Relaxed crystal structures

CsLi2Bi (Pmmn), relaxed in r2SCAN:
{"group": "Pmmn", "origin": 2, "cell": {"a": 4.915, "b": 7.659, "c": 7.179}, "sites": [["Cs", "2a", 0.25, 0.25, 0.1011], ["Li", "4e", 0.25, 0.0634, 0.5786], ["Bi", "2b", 0.25, 0.75, 0.3575]]}

K3Bi (P63/mmc), relaxed in r2SCAN:
{"group": "P6_3/mmc", "cell": {"a": 6.175, "c": 10.956}, "sites": [["K", "2b", 0, 0, 0.25], ["K", "4f", "1/3", "2/3", 0.5822], ["Bi", "2c", "1/3", "2/3", 0.25]]}

Na3Bi (P63/mmc), relaxed in r2SCAN:
{"group": "P6_3/mmc", "cell": {"a": 5.421, "c": 9.658}, "sites": [["Na", "2b", 0, 0, 0.25], ["Na", "4f", "1/3", "2/3", 0.5834], ["Bi", "2c", "1/3", "2/3", 0.25]]}

KNa2Bi (Fm-3m), relaxed in r2SCAN:
{"group": "Fm-3m", "cell": {"a": 7.864}, "sites": [["Bi", "4a", 0, 0, 0], ["K", "4b", 0.5, 0.5, 0.5], ["Na", "8c", 0.25, 0.25, 0.25]]}

RbNa2Bi (Fm-3m), relaxed in r2SCAN:
{"group": "Fm-3m", "cell": {"a": 8.006}, "sites": [["Bi", "4a", 0, 0, 0], ["Rb", "4b", 0.5, 0.5, 0.5], ["Na", "8c", 0.25, 0.25, 0.25]]}

Na3Bi (Fm-3m), relaxed in r2SCAN:
{"group": "Fm-3m", "cell": {"a": 7.603}, "sites": [["Bi", "4a", 0, 0, 0], ["Na", "4b", 0.5, 0.5, 0.5], ["Na", "8c", 0.25, 0.25, 0.25]]}

Li9Ag3Bi4 (P-43m), relaxed in r2SCAN:
{"group": "P-43m", "cell": {"a": 6.767}, "sites": [["Bi", "4e", 0.2439, 0.2439, 0.2439], ["Li", "1a", 0, 0, 0], ["Ag", "3c", 0, 0.5, 0.5], ["Li", "1b", 0.5, 0.5, 0.5], ["Li", "3d", 0.5, 0, 0], ["Li", "4e", 0.7404, 0.7404, 0.7404]]}

Li7Ag2Bi3 (Imm2), relaxed in r2SCAN:
{"group": "Imm2", "cell": {"a": 4.777, "b": 14.349, "c": 6.748}, "sites": [["Li", "2a", 0, 0, 0], ["Ag", "4d", 0, 0.3329, 0.0087], ["Bi", "4d", 0, 0.1609, 0.2484], ["Bi", "2b", 0, 0.5, 0.2685], ["Li", "2a", 0, 0, 0.52], ["Li", "4d", 0, 0.329, 0.4954], ["Li", "4d", 0, 0.1734, 0.7478], ["Li", "2b", 0, 0.5, 0.7678]]}
